Relaxed point defects in Na8SrZnW2N8 (C2)

Each is one defect in a periodic cell, named by the atoms that it adds and removes. Nearby atoms may have rearranged, and its site needn't be the most stable one. Unless it was free, the lattice is the bulk crystal's, which may come from another functional.

W in place of one N atom (N31Na32Sr4W9Zn4, charge -3), loosely relaxed in r2SCAN:
80
Lattice="8.3118 0 7.6317 8.8757 0 -7.4881 0.282 9.2677 -7.5599" pbc="T T T"
N 9.759 7.915 -13.228
Na 7.358 8.647 -12.977
Na 9.169 6.077 -11.148
N 9.573 3.991 -9.555
W 6.575 7.216 -9.598
Na 11.3 8.808 -9.581
N 5.191 8.595 -9.534
N 8.329 7.805 -9.413
N 13.739 8.51 -9.208
Na 11.422 5.564 -9.116
N 6.234 6.019 -8.218
Na 8.661 2.768 -7.74
Na 9.007 9.105 -7.556
Sr 8.72 5.864 -7.514
Na 4.612 7.48 -7.394
Na 13.09 4.474 -7.276
Na 13.107 7.27 -7.222
N 7.038 1.308 -6.949
N 11.212 5.86 -6.734
N 3.097 5.879 -6.383
N 7.857 4.049 -5.923
Na 10.697 0.842 -5.699
Na 5.856 5.439 -5.682
W 6.782 2.537 -5.564
N 4.954 2.997 -5.602
Na 15.174 5.348 -5.604
N 9.216 7.717 -5.562
N 4.062 8.634 -5.473
N 12.253 8.415 -5.4
W 10.91 6.979 -5.278
W 2.623 7.306 -5.31
Na 6.738 8.639 -5.33
Na 10.152 3.683 -5.15
Na 8.157 6.004 -4.105
N 7.153 1.589 -3.959
Na 12.777 4.341 -3.987
Na 3.909 4.674 -3.991
Na 13.152 1.383 -3.832
Zn 13.105 7.77 -3.795
Na 4.451 1.539 -3.728
N 10.848 5.802 -3.734
Na 8.966 0.054 -3.618
N 10.769 1.55 -3.58
N 14.607 6.332 -3.624
Zn 4.482 7.724 -3.584
Na 8.767 9.179 -3.561
N 5.96 6.333 -3.486
N 2.63 6.777 -3.513
Zn 8.283 2.952 -3.032
W 9.915 4.692 -2.45
Na 15.035 4.011 -2.333
Na 6.083 4.271 -2.05
W 11.062 2.536 -2.001
W 2.091 2.626 -1.965
Na 10.9 8.754 -1.988
N 12.956 2.876 -1.852
Na 6.822 0.85 -1.799
N 3.82 3.317 -1.837
W 6.296 7.219 -1.806
N 7.969 7.989 -1.752
Na 15.075 0.988 -1.73
Na 12.251 5.803 -1.694
N 1.855 1.503 -0.49
N 10.524 1.491 -0.419
N 6.117 6.071 -0.337
Na 8.561 2.775 -0.249
Na 13.035 4.195 0.04
Na 8.622 9.249 0.013
Sr 4.376 1.341 0.08
Sr 8.778 6.056 0.08
Sr 12.876 1.044 0.225
N 6.876 1.191 0.632
Na 10.669 3.625 1.34
Na 10.256 0.772 1.948
N 5.021 3.112 1.851
W 6.747 2.436 2.014
N 8.156 3.791 1.954
N 6.917 1.607 3.679
Zn 8.627 2.96 3.769
N 10.246 1.626 4.086

W in place of one Na atom (N32Na31Sr4W9Zn4, charge +5), loosely relaxed in r2SCAN:
80
Lattice="8.3118 0 7.6317 8.8757 0 -7.4881 0.282 9.2677 -7.5599" pbc="T T T"
N 9.642 7.838 -13.216
Na 9.021 6.502 -11.286
Na 11.063 8.717 -9.616
N 9.45 3.798 -9.465
W 6.64 7.226 -9.5
N 13.818 8.548 -9.505
N 5.233 8.581 -9.483
N 8.403 7.834 -9.35
Na 11.309 5.446 -9.343
N 6.396 6.045 -8.067
Sr 8.808 5.773 -7.573
Na 4.594 7.365 -7.529
Na 13.171 7.418 -7.464
Na 8.998 9.12 -7.465
Na 8.796 2.733 -7.425
N 2.772 6.054 -7.012
N 7.003 1.39 -6.889
N 11.213 6.175 -6.832
Na 10.554 0.834 -5.668
Na 6.246 5.467 -5.702
N 4.973 3.178 -5.597
Na 15.041 5.435 -5.584
W 2.527 7.231 -5.576
Na 6.468 8.504 -5.6
N 3.932 8.585 -5.577
W 6.756 2.589 -5.468
N 13.843 3.057 -5.503
N 8.161 3.964 -5.49
Na 2.665 4.189 -5.512
W 11.11 7.303 -5.365
N 12.537 8.534 -5.418
Na 10.722 4.132 -5.267
Na 15.225 8.715 -5.308
N 9.278 8.21 -5.197
N 2.735 6.302 -3.937
Na 12.852 1.311 -3.838
N 7.008 1.717 -3.83
Na 13.003 4.533 -3.786
N 11.332 6.309 -3.845
Zn 4.372 7.575 -3.77
Na 8.73 0.044 -3.736
Zn 8.725 2.908 -3.716
Na 8.731 5.845 -3.714
W 8.745 9.243 -3.713
Na 4.605 1.309 -3.588
N 10.447 1.723 -3.611
Na 4.472 4.541 -3.642
N 6.143 6.327 -3.592
Zn 13.083 7.569 -3.646
N 14.738 6.304 -3.508
N 8.202 8.205 -2.227
Na 6.732 4.14 -2.149
W 6.365 7.311 -2.063
W 1.933 2.383 -1.951
W 10.699 2.59 -1.97
N 3.634 3.063 -1.924
N 9.3 3.972 -1.946
Na 14.809 4.18 -1.926
Na 6.932 0.834 -1.766
Na 15.188 1.12 -1.754
N 12.486 3.172 -1.838
Na 10.996 8.507 -1.778
Na 11.222 5.465 -1.737
N 6.255 6.174 -0.606
N 10.454 1.391 -0.549
N 1.775 1.42 -0.435
Sr 4.305 1.246 0.032
Na 8.673 2.745 -0.003
Na 4.281 4.444 0.038
Na 8.459 9.134 0.047
Sr 12.883 1.304 0.099
Na 12.89 4.485 0.094
Sr 8.665 5.793 0.136
N 6.832 1.413 0.504
Na 10.584 1.114 1.952
W 6.673 2.386 2.016
N 8.032 3.799 2.037
N 7.008 1.076 3.461
Zn 8.455 3.683 3.848
N 9.928 1.062 4.246

W in place of one Na atom (N32Na31Sr4W9Zn4, charge +4, atomic moments summing to 0.8 μB), loosely relaxed in r2SCAN:
80
Lattice="8.3118 0 7.6317 8.8757 0 -7.4881 0.282 9.2677 -7.5599" pbc="T T T"
N 9.602 7.835 -13.224
Na 9.019 6.387 -11.278
Na 11.041 8.708 -9.588
N 9.475 3.854 -9.453
W 6.671 7.228 -9.477
N 13.768 8.535 -9.521
N 5.261 8.583 -9.477
Na 11.338 5.451 -9.353
N 8.434 7.836 -9.332
N 6.417 6.05 -8.046
Sr 8.853 5.79 -7.559
Na 4.591 7.377 -7.527
Na 13.172 7.432 -7.46
Na 8.826 2.74 -7.431
Na 8.978 9.117 -7.412
N 2.748 6.06 -7.031
N 7.024 1.389 -6.896
N 11.252 6.159 -6.833
Na 10.53 0.843 -5.684
Na 6.282 5.473 -5.709
N 4.997 3.18 -5.624
Na 15.024 5.446 -5.571
W 2.49 7.23 -5.593
N 3.897 8.588 -5.585
W 6.774 2.587 -5.476
N 13.809 3.072 -5.484
N 8.184 3.958 -5.487
Na 6.446 8.611 -5.549
W 11.158 7.275 -5.35
N 12.574 8.532 -5.398
Na 15.276 8.704 -5.335
Na 10.795 4.115 -5.247
N 9.358 8.164 -5.186
N 2.696 6.301 -3.96
Na 12.847 1.315 -3.829
N 7.014 1.713 -3.834
N 11.4 6.269 -3.838
Zn 4.335 7.564 -3.793
Na 8.731 0.011 -3.722
Zn 8.729 2.912 -3.714
Na 4.419 4.523 -3.709
Na 13.051 4.525 -3.73
Na 8.729 5.858 -3.717
W 8.739 9.208 -3.712
Na 4.615 1.306 -3.598
N 10.446 1.714 -3.599
N 6.069 6.278 -3.6
Zn 13.122 7.562 -3.632
N 14.772 6.305 -3.481
Na 6.657 4.109 -2.179
N 8.11 8.161 -2.236
W 6.309 7.277 -2.082
W 1.953 2.414 -1.982
W 10.685 2.592 -1.96
N 3.673 3.071 -1.944
N 9.278 3.966 -1.945
Na 14.908 4.173 -1.906
N 12.465 3.179 -1.813
Na 11.024 8.613 -1.847
Na 6.942 0.844 -1.745
Na 15.19 1.073 -1.735
Na 11.193 5.473 -1.73
N 6.213 6.152 -0.605
N 1.775 1.401 -0.479
N 10.444 1.395 -0.538
Sr 4.3 1.278 0.035
Na 8.639 2.741 0
Na 4.294 4.474 0.033
Na 8.487 9.12 -0.011
Sr 12.891 1.327 0.101
Na 12.893 4.509 0.095
Sr 8.622 5.799 0.116
N 6.824 1.394 0.546
Na 10.594 1.077 1.942
W 6.651 2.409 2.048
N 8.005 3.849 2.023
Na 10.87 4.18 2.088
N 7.033 1.212 3.54
Zn 8.457 3.518 3.846
N 9.889 1.204 4.166

W in place of one Sr atom (N32Na32Sr3W9Zn4, charge +4), loosely relaxed in r2SCAN:
80
Lattice="8.3118 0 7.6317 8.8757 0 -7.4881 0.282 9.2677 -7.5599" pbc="T T T"
N 9.631 7.841 -13.194
Na 9.198 5.709 -11.452
Na 9.038 9.074 -11.185
N 9.546 3.822 -9.714
Na 11.269 8.833 -9.705
W 6.887 7.031 -9.483
N 5.449 8.262 -9.484
N 13.828 8.671 -9.474
Na 11.215 5.447 -9.422
N 8.761 7.616 -9.003
N 7.035 5.934 -7.877
Na 8.85 3.136 -7.51
W 8.882 6.516 -7.48
Na 13.004 7.506 -7.54
Na 13.031 4.562 -7.438
Na 4.751 7.467 -7.405
N 10.718 5.924 -7.102
N 7.128 1.443 -7
N 2.835 6.131 -7.039
N 9.009 7.596 -5.954
N 5.063 3.154 -5.667
Na 10.418 0.872 -5.628
Na 6.521 5.422 -5.571
Na 14.965 5.522 -5.625
W 2.541 7.273 -5.57
Na 15.552 8.656 -5.602
W 6.807 2.461 -5.479
N 13.683 3.318 -5.543
N 3.906 8.663 -5.524
W 10.877 6.969 -5.448
N 12.381 8.125 -5.359
N 8.181 3.789 -5.285
Na 6.45 8.851 -5.268
Na 10.621 3.797 -5.127
N 10.893 5.931 -4.028
N 2.753 6.348 -3.954
N 6.95 1.389 -3.908
Zn 4.426 7.601 -3.751
Na 8.693 9.1 -3.832
Na 13.008 1.458 -3.699
Na 4.451 1.74 -3.721
Na 12.997 4.601 -3.694
Na 4.44 4.662 -3.742
N 6.108 6.356 -3.556
Zn 13.171 7.961 -3.646
N 10.371 1.639 -3.499
Zn 8.544 2.738 -3.526
Na 8.511 5.674 -3.548
N 15.071 6.087 -3.353
Na 15.412 3.871 -2.287
W 2.049 2.494 -2.031
W 10.607 2.597 -1.908
N 9.133 3.875 -1.872
W 6.32 7.283 -1.94
N 3.792 3.185 -1.849
N 12.331 3.333 -1.836
Na 6.363 4.119 -1.808
N 8.107 7.85 -1.807
Na 10.54 8.689 -1.822
Na 15.665 0.88 -1.736
Na 6.515 0.993 -1.717
Na 11.037 5.496 -1.735
N 1.743 1.47 -0.512
N 6.024 6.152 -0.463
N 10.532 1.418 -0.447
Sr 13.079 1.471 -0.221
Na 8.615 0.218 0.109
Na 8.625 2.805 0.112
Na 12.988 4.554 0.076
Sr 8.58 5.955 0.071
Na 8.61 9.223 0.056
Sr 4.135 1.433 0.27
N 6.682 1.434 0.599
Na 10.837 0.952 1.888
W 6.545 2.621 2.045
N 7.993 3.926 2.026
Na 10.835 4.115 1.997
N 6.782 1.671 3.642
Zn 8.613 2.764 3.652
N 10.208 1.425 4.027

W in place of one Sr atom (N32Na32Sr3W9Zn4, charge +3, atomic moments summing to 0.8 μB), loosely relaxed in r2SCAN:
80
Lattice="8.3118 0 7.6317 8.8757 0 -7.4881 0.282 9.2677 -7.5599" pbc="T T T"
N 9.632 7.838 -13.195
Na 9.187 5.712 -11.456
Na 9.015 9.051 -11.175
N 9.543 3.792 -9.732
Na 11.248 8.825 -9.698
W 6.865 7.042 -9.491
N 5.408 8.26 -9.481
N 13.828 8.664 -9.48
Na 11.174 5.433 -9.424
N 8.732 7.707 -9.036
N 7.083 5.923 -7.876
Na 4.718 4.562 -7.559
Na 13.002 7.503 -7.55
Na 8.856 3.183 -7.498
W 8.884 6.621 -7.492
Na 12.976 4.572 -7.425
Na 4.754 7.457 -7.403
N 10.675 5.917 -7.103
N 7.132 1.439 -7.002
N 2.835 6.126 -7.042
N 9.036 7.67 -5.932
N 5.059 3.146 -5.662
Na 10.407 0.875 -5.626
Na 6.573 5.411 -5.572
Na 14.952 5.525 -5.63
W 2.539 7.267 -5.572
Na 15.536 8.649 -5.595
W 6.804 2.441 -5.468
N 13.672 3.321 -5.545
W 10.888 6.979 -5.452
N 3.908 8.656 -5.524
N 12.403 8.129 -5.382
N 8.178 3.75 -5.251
Na 6.469 8.848 -5.275
Na 10.6 3.825 -5.109
N 10.898 5.958 -4.014
N 2.752 6.331 -3.961
N 6.93 1.35 -3.91
Zn 4.427 7.586 -3.753
Na 8.722 9.081 -3.844
Na 13.009 1.452 -3.698
Na 4.449 1.723 -3.714
Na 4.45 4.646 -3.741
Na 12.998 4.615 -3.693
Zn 13.162 7.963 -3.654
N 6.113 6.344 -3.553
N 10.372 1.629 -3.488
Zn 8.53 2.713 -3.509
Na 8.519 5.668 -3.54
N 15.063 6.097 -3.366
Na 15.435 3.896 -2.288
W 2.046 2.479 -2.041
W 10.611 2.599 -1.903
N 9.14 3.874 -1.862
W 6.324 7.277 -1.941
N 3.788 3.182 -1.847
N 12.335 3.335 -1.836
Na 6.337 4.101 -1.787
N 8.108 7.848 -1.81
Na 10.561 8.682 -1.83
Na 6.533 0.943 -1.723
Na 15.68 0.882 -1.74
Na 11.046 5.496 -1.731
N 1.741 1.458 -0.515
N 6.021 6.147 -0.463
N 10.542 1.43 -0.435
Sr 13.088 1.475 -0.214
Na 8.617 0.266 0.115
Na 8.633 2.825 0.127
Sr 8.579 5.962 0.071
Na 8.609 9.224 0.055
Sr 4.132 1.436 0.256
N 6.676 1.452 0.586
Na 10.844 0.924 1.888
W 6.536 2.625 2.041
N 7.978 3.933 2.025
Na 10.873 4.11 2
N 6.78 1.662 3.63
Zn 8.623 2.749 3.639
N 10.228 1.405 4.019

W in place of one Zn atom (N32Na32Sr4W9Zn3, charge +4), loosely relaxed in r2SCAN:
80
Lattice="8.3118 0 7.6317 8.8757 0 -7.4881 0.282 9.2677 -7.5599" pbc="T T T"
N 9.696 7.866 -13.142
Na 9.017 6.009 -11.27
Na 8.981 9.169 -11.289
W 6.598 7.21 -9.595
N 5.183 8.559 -9.576
N 9.49 3.901 -9.461
Na 11.003 8.307 -9.52
N 8.344 7.866 -9.404
N 13.867 8.544 -9.413
Na 11.418 5.391 -9.263
N 6.36 5.964 -8.203
Sr 8.864 5.969 -7.607
Na 13.153 7.285 -7.479
Na 4.579 7.411 -7.529
Na 8.809 9.116 -7.48
Na 8.929 2.778 -7.411
N 2.801 5.96 -6.854
N 11.309 5.997 -6.938
N 7.058 1.307 -6.76
Na 10.731 0.828 -5.697
N 4.983 3.084 -5.652
Na 6.337 5.645 -5.725
Na 14.92 5.389 -5.645
N 9.334 7.81 -5.612
W 6.698 2.554 -5.498
N 13.677 3.2 -5.546
Na 11.325 4.062 -5.451
W 2.564 7.204 -5.461
W 11.085 7.162 -5.494
Na 15.333 8.283 -5.48
N 12.483 8.536 -5.528
N 3.98 8.551 -5.479
N 8.194 3.918 -5.377
Na 6.64 8.737 -5.366
N 11.326 6.227 -3.876
N 10.242 2.063 -3.787
Na 4.351 4.601 -3.817
N 2.717 6.39 -3.78
Zn 13.021 7.586 -3.754
Na 4.266 1.294 -3.732
Na 13.224 1.279 -3.677
W 8.724 3.148 -3.702
Na 8.732 6.366 -3.708
Zn 4.472 7.565 -3.683
Na 8.739 9.246 -3.705
N 7.189 2.082 -3.623
Na 13.121 4.607 -3.598
N 14.757 6.394 -3.645
N 6.155 6.211 -3.531
Na 15.249 4.056 -2.071
Na 10.847 8.747 -2.065
W 2.04 2.565 -1.997
N 9.271 3.931 -2.039
Na 6.135 4.079 -1.95
W 10.757 2.559 -1.925
N 3.798 3.203 -1.865
W 6.388 7.17 -1.921
N 12.48 3.071 -1.791
N 8.141 7.808 -1.799
Na 6.747 0.83 -1.705
Na 15.497 0.843 -1.666
Na 11.121 5.656 -1.692
N 10.41 1.314 -0.658
N 1.822 1.384 -0.559
N 6.155 6.02 -0.465
Sr 4.301 1.289 0.042
Na 8.544 2.772 0
Na 4.292 4.495 0.043
Sr 12.889 1.022 0.102
Na 12.891 4.453 0.092
Na 8.681 9.123 0.06
Sr 8.606 5.969 0.193
N 6.78 1.377 0.639
Na 10.297 0.838 1.886
N 7.982 3.903 2.043
W 6.561 2.562 2.073
Na 10.545 4.055 2.266
N 6.767 1.673 3.714
Zn 8.461 2.917 3.849
N 10.154 1.671 3.994

W in place of one Zn atom (N32Na32Sr4W9Zn3, charge +2, atomic moments summing to 1.6 μB), loosely relaxed in r2SCAN:
80
Lattice="8.3118 0 7.6317 8.8757 0 -7.4881 0.282 9.2677 -7.5599" pbc="T T T"
N 9.656 7.862 -13.177
Na 9.018 6.008 -11.265
Na 9.013 9.157 -11.272
W 6.633 7.209 -9.565
N 9.512 3.912 -9.465
Na 11.037 8.449 -9.522
N 5.219 8.561 -9.529
N 8.378 7.863 -9.365
N 13.825 8.535 -9.408
Na 11.429 5.429 -9.258
N 6.394 5.965 -8.179
Sr 8.893 5.962 -7.554
Na 13.173 7.292 -7.457
Na 4.583 7.366 -7.523
Na 8.931 2.795 -7.411
Na 8.829 9.132 -7.444
N 7.046 1.328 -6.866
N 2.766 5.968 -6.878
N 11.343 5.981 -6.882
Na 10.677 0.836 -5.709
Na 14.917 5.428 -5.653
Na 6.404 5.534 -5.737
W 6.701 2.546 -5.553
N 4.965 3.091 -5.636
N 9.369 7.814 -5.595
N 13.665 3.207 -5.54
W 2.526 7.21 -5.488
W 11.12 7.175 -5.452
N 12.524 8.537 -5.505
N 3.937 8.565 -5.522
N 8.294 3.936 -5.374
Na 11.246 4.06 -5.381
Na 15.3 8.451 -5.395
Na 6.603 8.718 -5.339
Na 4.342 4.634 -3.838
N 11.352 6.293 -3.809
N 2.684 6.402 -3.802
Na 4.349 1.365 -3.741
Na 13.129 1.364 -3.676
N 7.198 1.931 -3.68
N 10.262 1.933 -3.736
W 8.728 3.039 -3.715
Na 8.733 6.256 -3.714
Zn 4.43 7.6 -3.716
Zn 13.043 7.601 -3.71
Na 8.739 9.238 -3.707
Na 13.128 4.634 -3.584
N 6.12 6.291 -3.614
N 14.787 6.403 -3.621
N 9.178 3.928 -2.057
Na 10.872 8.714 -2.073
W 2.051 2.565 -2.009
Na 15.23 4.02 -1.992
Na 6.224 4.056 -2.041
W 6.352 7.173 -1.97
W 10.774 2.542 -1.864
N 3.808 3.208 -1.881
N 12.509 3.088 -1.792
N 8.103 7.814 -1.826
Na 6.788 0.835 -1.705
Na 15.436 0.842 -1.679
Na 11.056 5.535 -1.691
N 10.42 1.326 -0.554
N 1.825 1.374 -0.581
N 6.126 5.98 -0.54
Sr 4.296 1.268 0.036
Na 8.542 2.796 -0.011
Na 4.294 4.469 0.033
Na 8.64 9.137 0.025
Sr 12.887 1.056 0.1
Na 12.892 4.429 0.1
Sr 8.576 5.96 0.132
N 6.771 1.375 0.65
Na 10.347 0.843 1.889
N 7.962 3.914 2.042
W 6.548 2.566 2.077
Na 10.56 4.022 2.198
N 6.755 1.676 3.717
Zn 8.457 2.933 3.846
N 10.157 1.676 3.983

W in place of one Zn atom (N32Na32Sr4W9Zn3, charge +3, atomic moments summing to 0.8 μB), loosely relaxed in r2SCAN:
80
Lattice="8.3118 0 7.6317 8.8757 0 -7.4881 0.282 9.2677 -7.5599" pbc="T T T"
N 9.677 7.864 -13.161
Na 9.018 6.005 -11.266
Na 9.005 9.149 -11.277
W 6.612 7.21 -9.584
N 5.199 8.562 -9.554
N 9.504 3.914 -9.464
Na 11.024 8.363 -9.515
N 8.357 7.865 -9.382
N 13.84 8.537 -9.4
Na 11.437 5.409 -9.259
N 6.382 5.962 -8.196
Sr 8.884 5.977 -7.591
Na 13.166 7.276 -7.462
Na 4.583 7.392 -7.527
Na 8.806 9.128 -7.459
Na 8.931 2.782 -7.419
N 2.78 5.963 -6.862
N 11.327 5.983 -6.909
N 7.055 1.303 -6.806
Na 10.702 0.829 -5.708
Na 6.362 5.606 -5.734
N 4.985 3.097 -5.646
Na 14.91 5.404 -5.648
N 9.35 7.815 -5.607
W 6.705 2.542 -5.523
N 13.665 3.204 -5.538
W 2.547 7.208 -5.472
W 11.099 7.169 -5.477
N 12.505 8.534 -5.519
N 3.96 8.56 -5.5
N 8.2 3.911 -5.369
Na 11.314 4.06 -5.427
Na 15.327 8.347 -5.435
Na 6.614 8.732 -5.339
N 10.257 1.986 -3.753
Na 4.345 4.626 -3.834
N 11.333 6.264 -3.845
N 2.696 6.402 -3.786
Na 4.297 1.333 -3.737
Na 13.176 1.328 -3.674
N 7.196 1.992 -3.667
W 8.73 3.085 -3.711
Na 8.73 6.328 -3.71
Zn 4.447 7.589 -3.694
Zn 13.031 7.599 -3.734
Na 8.738 9.254 -3.706
Na 13.123 4.629 -3.583
N 6.138 6.26 -3.572
N 14.776 6.405 -3.638
N 9.256 3.913 -2.057
Na 10.863 8.734 -2.081
W 2.046 2.569 -2.003
Na 15.243 4.043 -2.043
Na 6.161 4.068 -1.995
W 10.766 2.541 -1.893
N 3.808 3.205 -1.88
W 6.369 7.173 -1.941
N 12.489 3.09 -1.787
N 8.12 7.815 -1.812
Na 6.767 0.832 -1.706
Na 15.463 0.838 -1.67
Na 11.093 5.608 -1.688
N 10.415 1.3 -0.612
N 1.826 1.38 -0.575
N 6.141 5.99 -0.506
Sr 4.299 1.277 0.038
Na 8.55 2.783 0.007
Na 4.297 4.474 0.034
Na 8.669 9.131 0.036
Sr 12.889 1.034 0.1
Na 12.889 4.447 0.096
Sr 8.588 5.972 0.173
N 6.774 1.38 0.645
Na 10.325 0.84 1.885
N 7.968 3.913 2.046
W 6.552 2.568 2.075
Na 10.546 4.044 2.245
N 6.755 1.679 3.717
Zn 8.457 2.926 3.849
N 10.158 1.68 3.985

W in place of one Zn atom (N32Na32Sr4W9Zn3, charge +1, atomic moments summing to 0.8 μB), loosely relaxed in r2SCAN:
80
Lattice="8.3118 0 7.6317 8.8757 0 -7.4881 0.282 9.2677 -7.5599" pbc="T T T"
N 9.64 7.856 -13.178
Na 9.016 6.012 -11.268
Na 9.014 9.176 -11.273
W 6.644 7.221 -9.556
Na 11.053 8.538 -9.554
N 9.51 3.909 -9.458
N 5.23 8.572 -9.524
N 8.394 7.856 -9.363
N 13.825 8.536 -9.407
Na 11.413 5.444 -9.256
N 6.399 5.985 -8.165
Sr 8.889 5.941 -7.511
Na 13.172 7.304 -7.457
Na 4.584 7.368 -7.523
Na 8.935 2.788 -7.397
Na 8.836 9.13 -7.446
N 7.051 1.314 -6.899
N 2.767 5.989 -6.885
N 11.351 5.971 -6.864
Na 10.655 0.847 -5.703
Na 14.926 5.444 -5.652
Na 6.405 5.495 -5.729
W 6.718 2.545 -5.583
N 4.971 3.1 -5.637
N 9.374 7.816 -5.585
N 13.661 3.21 -5.542
W 2.514 7.222 -5.493
N 12.528 8.53 -5.499
N 3.929 8.573 -5.523
N 8.302 3.938 -5.365
W 11.123 7.171 -5.441
Na 15.292 8.525 -5.373
Na 11.207 4.051 -5.34
Na 6.597 8.712 -5.327
Na 4.4 1.388 -3.771
Na 4.339 4.626 -3.839
N 11.362 6.31 -3.787
N 2.682 6.401 -3.811
Na 13.068 1.396 -3.654
N 7.182 1.883 -3.722
N 10.284 1.88 -3.707
W 8.734 2.995 -3.71
Na 8.734 6.2 -3.708
Zn 4.42 7.606 -3.717
Zn 13.053 7.604 -3.701
Na 8.737 9.237 -3.709
Na 13.13 4.626 -3.579
N 6.109 6.31 -3.631
N 14.789 6.399 -3.607
N 9.152 3.947 -2.06
Na 6.269 4.055 -2.079
Na 10.877 8.71 -2.092
W 2.051 2.565 -2.013
W 6.348 7.174 -1.98
N 3.808 3.207 -1.881
Na 15.195 3.993 -1.925
W 10.748 2.549 -1.84
N 12.499 3.096 -1.791
N 8.098 7.816 -1.834
Na 6.818 0.848 -1.72
Na 15.425 0.847 -1.678
Na 11.059 5.493 -1.689
N 1.829 1.367 -0.591
N 6.122 5.976 -0.554
N 10.418 1.316 -0.525
Sr 4.299 1.265 0.037
Na 8.54 2.788 -0.024
Na 4.296 4.468 0.031
Na 8.635 9.129 0.024
Sr 12.889 1.083 0.096
Na 12.889 4.425 0.101
Sr 8.587 5.935 0.098
N 6.768 1.366 0.655
Na 10.365 0.845 1.885
N 7.958 3.909 2.037
W 6.54 2.564 2.075
Na 10.592 3.993 2.128
N 6.752 1.681 3.718
Zn 8.455 2.947 3.847
N 10.158 1.681 3.977

Na in place of one Sr atom (N64Na65Sr7W16Zn8, charge -1), loosely relaxed in r2SCAN:
160
Lattice="8.3118 -9.2677 7.6317 8.3118 9.2677 7.6317 -8.8757 -9.2677 7.4881" pbc="T T T"
Na 1.737 0.874 1.815
N 0.511 -1.43 1.893
N 2.466 -2.937 3.712
Na -0.133 -3.198 3.788
Zn 4.179 -1.69 3.846
Na -0.125 -0.069 3.807
Na 4.155 1.418 3.819
Na 4.213 -4.684 3.87
N -2.741 -2.922 3.853
N 1.58 1.649 3.947
Na -2.376 -5.221 5.384
Na 2.002 -0.591 5.45
W 1.783 -6.681 5.561
N -5.09 -6.089 5.616
N 0.375 -5.323 5.602
N 4.671 -0.712 5.633
N -0.785 -1.452 5.684
N 3.549 3.185 5.717
N 3.524 -6.044 5.752
Na 2.289 -3.783 5.815
N -7.082 -7.907 6.89
N 1.541 -7.92 6.949
N -2.781 -3.289 6.921
N 5.935 -3.224 7.03
N 1.562 1.341 6.998
N 5.819 5.995 6.991
Sr -4.605 -7.945 7.527
Sr 4.04 -7.946 7.6
Na -0.287 -6.526 7.555
Na 8.308 -6.315 7.627
Na 4.118 -4.741 7.636
Sr -0.281 -3.365 7.559
Na 4.078 -1.903 7.631
Na -0.285 -0.155 7.562
Sr 4.044 1.251 7.624
Na 4.014 4.475 7.615
Sr 8.31 5.944 7.631
N -2.103 -7.926 8.174
N 6.517 -7.909 8.227
N 2.217 -3.292 8.198
N 6.51 1.363 8.267
Na 1.516 -8.423 9.345
Na -2.848 -3.783 9.304
N 0.216 -10.697 9.444
N -4.085 -6.045 9.367
Na 6.078 -3.759 9.361
N 0.219 -1.454 9.438
Na 1.5 0.818 9.354
Na 10.05 0.875 9.436
Na 5.76 5.474 9.408
W -6.613 -11.332 9.545
N -5.208 -9.976 9.513
N 4.531 -6.09 9.508
N -0.937 -5.326 9.516
N 4.521 3.209 9.517
W 1.96 -11.341 9.623
N 3.37 -9.984 9.582
W -2.345 -6.684 9.559
W 1.973 -2.077 9.603
N 8.777 -1.308 9.606
N 3.375 -0.711 9.561
N 7.675 3.944 9.619
Na -2.551 -9.84 9.713
W 6.28 -6.745 9.68
N 7.698 -5.422 9.727
Na 1.814 -5.233 9.732
W 10.49 -2.036 9.661
W 6.273 2.578 9.675
Na 6.076 -9.86 9.786
Na 10.168 -5.084 9.757
Na 6.184 -0.618 9.768
Na 10.408 4.066 9.832
N -2.161 -7.505 11.237
Na -0.438 -12.438 11.33
N 2.139 -12.175 11.297
Na -0.439 -9.224 11.282
N 6.453 -7.655 11.316
Zn -0.435 -6.254 11.325
Na 3.921 -4.62 11.32
Na -0.436 -3.204 11.325
N 2.18 -2.921 11.265
N 10.721 -2.944 11.306
Zn 3.904 -1.649 11.342
Na -0.437 -0.065 11.315
N 6.478 1.744 11.345
Na 3.824 -13.89 11.43
N -2.978 -12.21 11.439
Zn 3.852 -10.913 11.401
Na 3.879 -7.829 11.387
N 1.275 -7.522 11.407
Na 8.188 -3.17 11.425
N -3.037 -2.943 11.405
Na 3.884 1.437 11.373
N 1.297 1.618 11.436
Zn 8.185 3.013 11.427
Zn 8.171 -6.364 11.476
N 5.615 -2.908 11.453
Na 8.189 0.04 11.471
N 9.911 1.762 11.517
Na -2.667 -5.209 12.933
Na 1.69 -0.585 12.946
N 0.054 -14.683 13.025
Na -2.425 -14.36 12.996
Na 1.572 -9.886 12.982
Na 5.965 -5.238 13.007
Na 10.302 -0.573 13.041
W -2.749 -11.306 13.086
W 5.773 -11.343 13.148
N -1.037 -10.577 13.138
W 1.479 -6.687 13.077
N 0.075 -5.321 13.131
W 5.79 -2.073 13.128
N 4.368 -9.979 13.189
W 10.108 -6.725 13.212
N 3.231 -6.055 13.236
N 8.697 -5.37 13.245
W 14.356 -2.069 13.202
N -1.08 -1.435 13.218
N 4.381 -0.717 13.164
N 12.951 -0.713 13.232
Na -2.321 -8.398 13.316
Na 1.978 -3.781 13.342
N 7.534 -1.43 13.311
Na 1.682 -13.027 13.389
Na 6.237 -8.451 13.405
Na 10.578 -3.796 13.414
Na 6.234 0.839 13.409
N 1.237 -7.904 14.482
N 5.546 -3.297 14.53
Na 3.631 -14.007 15.123
Na -0.561 -12.326 15.104
Na 3.671 -11.165 15.123
Na -0.565 -9.442 15.112
Sr 3.697 -8.011 15.138
Na -0.568 -6.504 15.114
Na 3.731 -4.79 15.136
Na 3.737 -1.87 15.146
Na -0.565 -0.109 15.108
Na 8.028 -6.545 15.192
Sr 8.03 -3.368 15.191
Na 12.32 -1.871 15.229
Na 8.038 -0.147 15.196
N 1.814 -12.488 15.717
N 6.183 -7.926 15.758
N 1.926 -3.271 15.759
N 10.514 -3.298 15.852
N 4.202 -6.078 17.037
Na 5.484 -3.798 16.963
N 3.069 -9.977 17.118
N 7.366 -5.37 17.14
W 5.953 -6.723 17.175
Na 5.734 -9.852 17.312
Na 10.091 -5.24 17.372
N 6.166 -7.615 18.81
Na 3.533 -13.964 18.876
Zn 3.562 -10.963 18.901
Na 3.597 -7.845 18.938
Zn 7.887 -6.359 18.914
W 9.783 -6.74 20.704
Na 5.991 -8.402 20.938
